Relaxed structures: Pm-3m SrMg(100) on Pnnm Pd2B(010)

5 cells of SrMg(100) on 6 of Pd2B(010), with [02-1] along [100]; the film is strained by +0.7% and +0.6% in the plane and −1.0% along its normal. The learned potential PET-MAD placed the film on the substrate, for up to three pairs of terminations. DFT then relaxed up to 6 Å on each side of the interface, with the rest of the substrate held and the rest of the film rigid, and the same atoms of each slab alone.

The interface (30 B, 15 Mg, 60 Pd and 15 Sr atoms), relaxed in r2SCAN+rVV10:
120
Lattice="0 9.4032 0 -9.4103 0 0 0 0 38.4" pbc="T T F"
Pd -7.844 3.557 7.638
Pd -4.707 3.557 7.638
Pd -1.571 3.557 7.638
Pd -7.844 8.259 7.638
Pd -4.707 8.259 7.638
Pd -1.571 8.259 7.638
B -6.275 0.017 8.26
B -3.138 0.017 8.26
B -0.002 0.017 8.26
B -6.275 4.719 8.26
B -3.138 4.719 8.26
B -0.002 4.719 8.26
Pd -7.843 1.192 9.019
Pd -4.707 1.192 9.019
Pd -1.57 1.192 9.019
Pd -7.843 5.894 9.019
Pd -4.707 5.894 9.019
Pd -1.57 5.894 9.019
Pd -6.274 3.529 10.08
Pd -3.138 3.529 10.08
Pd -0.001 3.529 10.08
Pd -6.274 8.231 10.08
Pd -3.138 8.231 10.08
Pd -0.001 8.231 10.08
B -7.845 2.343 10.821
B -4.708 2.343 10.821
B -1.571 2.343 10.821
B -7.845 7.045 10.821
B -4.708 7.045 10.821
B -1.571 7.045 10.821
Pd -6.276 1.194 11.629
Pd -3.139 1.194 11.629
Pd -0.002 1.194 11.629
Pd -6.276 5.896 11.629
Pd -3.139 5.896 11.629
Pd -0.002 5.896 11.629
Pd -7.842 3.541 12.593
Pd -4.705 3.541 12.593
Pd -1.568 3.541 12.593
Pd -7.842 8.242 12.593
Pd -4.705 8.242 12.593
Pd -1.568 8.242 12.593
B -6.274 0 13.391
B -3.137 0 13.391
B 0 0 13.391
B -6.274 4.702 13.391
B -3.137 4.702 13.391
B 0 4.702 13.391
Pd -7.843 1.159 14.173
Pd -4.705 1.157 14.168
Pd -1.564 1.157 14.177
Pd -7.844 5.86 14.189
Pd -4.704 5.859 14.178
Pd -1.564 5.861 14.18
Pd -9.407 3.489 15.134
Pd -6.289 3.492 15.13
Pd -3.116 3.492 15.128
Pd -9.401 8.212 15.149
Pd -6.286 8.213 15.145
Pd -3.121 8.212 15.144
B -7.855 2.292 15.937
B -4.704 2.33 15.9
B -1.546 2.3 15.937
B -4.705 7.042 15.904
B -1.545 7.021 15.931
B -7.852 7.033 15.952
Pd -6.264 1.24 16.841
Pd -3.135 1.246 16.834
Pd -6.275 5.959 16.832
Pd -3.129 5.965 16.834
Pd -9.407 1.253 16.924
Pd -9.404 5.964 16.904
Pd -4.689 3.677 17.535
Pd -7.869 3.659 17.566
Pd -1.557 3.676 17.568
Pd -7.848 8.349 17.648
Pd -4.706 8.333 17.587
Pd -1.522 8.33 17.605
B -6.298 4.713 18.569
B -3.099 4.752 18.595
B -6.28 9.398 18.626
B -3.106 9.381 18.56
B -0.033 4.73 18.667
B -9.377 9.202 18.77
Mg -6.231 2.445 19.409
Mg -0.001 2.443 19.526
Mg -3.151 2.512 19.518
Mg -6.313 7.124 19.514
Mg -3.068 7.165 19.557
Pd -1.589 0.317 19.928
Pd -4.657 0.36 19.885
Pd -4.704 5.027 19.88
Pd -7.783 0.333 20.042
Pd -7.849 4.937 19.953
Pd -1.605 4.856 20.056
Sr -9.406 7.32 21.476
Sr -7.425 3.304 22.466
Sr -5.528 8.977 22.558
Sr -1.841 1.573 22.662
Sr -3.672 5.218 22.665
Mg -0.715 4.546 24.611
Mg -8.411 0.374 24.654
Mg -6.732 6.195 24.663
Mg -2.561 8.048 24.705
Mg -4.669 2.401 24.809
Sr -1.797 1.49 26.782
Sr -7.443 3.371 26.782
Sr -3.679 5.251 26.782
Sr -9.325 7.132 26.782
Sr -5.561 9.013 26.782
Mg -8.386 0.546 28.831
Mg -4.622 2.426 28.831
Mg -0.858 4.307 28.831
Mg -6.504 6.188 28.831
Mg -2.74 8.068 28.831
Sr -1.802 1.486 30.895
Sr -7.448 3.367 30.895
Sr -3.684 5.248 30.895
Sr -9.33 7.128 30.895
Sr -5.566 9.009 30.895

The strained slab of Pm-3m SrMg(100) alone (15 Mg and 15 Sr atoms), relaxed in r2SCAN+rVV10:
30
Lattice="0 9.4032 0 -9.4103 0 0 0 0 24" pbc="T T F"
Mg -8.375 0.521 6.784
Mg -4.578 2.4 6.788
Mg -0.837 4.23 6.784
Mg -6.444 6.123 6.783
Mg -2.712 8.031 6.784
Sr -1.77 1.439 8.829
Sr -7.412 3.322 8.821
Sr -3.641 5.207 8.827
Sr -9.291 7.078 8.805
Sr -5.535 8.967 8.812
Mg -8.353 0.497 10.954
Mg -4.59 2.381 10.957
Mg -0.82 4.265 10.959
Mg -6.473 6.144 10.954
Mg -2.704 8.024 10.956
Sr -1.764 1.442 13.005
Sr -7.41 3.322 13.005
Sr -3.646 5.203 13.005
Sr -9.292 7.084 13.005
Sr -5.528 8.964 13.005
Mg -8.353 0.497 15.055
Mg -4.589 2.378 15.055
Mg -0.825 4.259 15.055
Mg -6.471 6.139 15.055
Mg -2.707 8.02 15.055
Sr -1.769 1.438 17.118
Sr -7.416 3.319 17.118
Sr -3.651 5.199 17.118
Sr -9.298 7.08 17.118
Sr -5.534 8.961 17.118

The interface (30 B, 15 Mg, 60 Pd and 15 Sr atoms), relaxed in r2SCAN+rVV10:
120
Lattice="0 9.4032 0 -9.4103 0 0 0 0 38.4" pbc="T T F"
Pd -7.844 3.557 7.39
Pd -4.707 3.557 7.39
Pd -1.571 3.557 7.39
Pd -7.844 8.259 7.39
Pd -4.707 8.259 7.39
Pd -1.571 8.259 7.39
B -6.275 0.017 8.011
B -3.138 0.017 8.011
B -0.002 0.017 8.011
B -6.275 4.719 8.011
B -3.138 4.719 8.011
B -0.002 4.719 8.011
Pd -7.843 1.192 8.771
Pd -4.707 1.192 8.771
Pd -1.57 1.192 8.771
Pd -7.843 5.894 8.771
Pd -4.707 5.894 8.771
Pd -1.57 5.894 8.771
Pd -6.274 3.529 9.831
Pd -3.138 3.529 9.831
Pd -0.001 3.529 9.831
Pd -6.274 8.231 9.831
Pd -3.138 8.231 9.831
Pd -0.001 8.231 9.831
B -7.845 2.343 10.573
B -4.708 2.343 10.573
B -1.571 2.343 10.573
B -7.845 7.045 10.573
B -4.708 7.045 10.573
B -1.571 7.045 10.573
Pd -6.276 1.194 11.38
Pd -3.139 1.194 11.38
Pd -0.002 1.194 11.38
Pd -6.276 5.896 11.38
Pd -3.139 5.896 11.38
Pd -0.002 5.896 11.38
Pd -7.842 3.541 12.344
Pd -4.705 3.541 12.344
Pd -1.568 3.541 12.344
Pd -7.842 8.242 12.344
Pd -4.705 8.242 12.344
Pd -1.568 8.242 12.344
B -6.274 0 13.143
B -3.137 0 13.143
B 0 0 13.143
B -6.274 4.702 13.143
B -3.137 4.702 13.143
B 0 4.702 13.143
Pd -7.831 1.162 13.929
Pd -4.708 1.171 13.895
Pd -1.573 1.172 13.895
Pd -7.83 5.885 13.892
Pd -1.58 5.875 13.906
Pd -4.704 5.859 13.954
Pd -9.395 3.463 14.896
Pd -6.286 3.466 14.905
Pd -3.139 3.461 14.874
Pd -6.253 8.269 14.933
Pd -3.144 8.271 14.932
Pd -0.001 8.25 14.892
B -7.817 2.288 15.727
B -4.7 2.257 15.671
B -1.589 2.285 15.668
B -7.831 7.104 15.661
B -4.695 7.099 15.716
B -1.58 7.09 15.664
Pd -9.4 5.857 16.283
Pd -6.272 5.905 16.408
Pd -3.14 5.914 16.437
Pd -0.017 1.188 16.503
Pd -6.236 1.184 16.634
Pd -3.138 1.178 16.616
Pd -4.677 3.597 17.291
Pd -1.615 3.487 17.412
Pd -7.894 8.335 17.449
Pd -1.501 8.3 17.46
Pd -7.846 3.355 17.591
Pd -4.659 8.309 17.587
B -9.393 4.667 18.009
B -6.303 4.586 18.157
B -0.011 0.177 18.302
B -3.135 4.674 18.277
B -3.064 9.338 18.347
B -6.305 9.334 18.393
Pd -7.872 5.869 18.695
Pd -1.499 5.881 18.7
Pd -4.788 5.743 18.902
Pd -7.832 1.042 19.322
Pd -1.594 0.657 19.591
Sr -4.633 1.883 19.755
Pd -6.189 7.947 19.936
Sr -0.787 3.45 20.454
Sr -9.07 7.929 20.631
Sr -3.262 7.479 20.724
Sr -6.644 4.836 21.16
Mg -7.711 1.413 22.017
Mg -1.97 0.819 22.387
Mg -6.101 8.127 22.622
Mg -3.502 4.257 22.841
Mg -0.453 5.861 23.164
Sr -4.94 1.468 24.681
Sr -3.127 7.174 24.914
Sr -8.731 8.851 24.942
Sr -1.02 3.131 25.003
Sr -6.745 5.181 24.962
Mg -2.083 0.455 27.099
Mg -7.729 2.336 27.099
Mg -3.965 4.217 27.099
Mg -0.201 6.097 27.099
Mg -5.847 7.978 27.099
Sr -4.911 1.392 29.173
Sr -1.147 3.272 29.173
Sr -6.793 5.153 29.173
Sr -3.029 7.033 29.173
Sr -8.675 8.914 29.173
Mg -2.088 0.45 31.188
Mg -7.734 2.331 31.188
Mg -3.97 4.212 31.188
Mg -0.206 6.092 31.188
Mg -5.852 7.973 31.188

The strained slab of Pm-3m SrMg(100) alone (15 Mg and 15 Sr atoms), relaxed in r2SCAN+rVV10:
30
Lattice="0 9.4032 0 -9.4103 0 0 0 0 24" pbc="T T F"
Sr -4.892 1.427 6.804
Sr -1.13 3.303 6.801
Sr -6.776 5.187 6.795
Sr -3.005 7.068 6.794
Sr -8.651 8.95 6.804
Mg -2.067 0.482 8.85
Mg -3.954 4.252 8.848
Mg -0.185 6.125 8.848
Mg -5.825 8.001 8.847
Mg -7.716 2.373 8.85
Sr -4.891 1.425 10.959
Sr -1.129 3.305 10.959
Sr -6.773 5.187 10.961
Sr -3.006 7.067 10.96
Sr -8.651 8.949 10.957
Mg -2.066 0.484 13.034
Mg -7.712 2.365 13.034
Mg -3.948 4.246 13.034
Mg -0.184 6.127 13.034
Mg -5.83 8.007 13.034
Sr -4.894 1.421 15.108
Sr -1.13 3.301 15.108
Sr -6.776 5.182 15.108
Sr -3.012 7.063 15.108
Sr -8.658 8.943 15.108
Mg -2.071 0.479 17.122
Mg -7.718 2.36 17.122
Mg -3.954 4.241 17.122
Mg -0.189 6.121 17.122
Mg -5.836 8.002 17.122
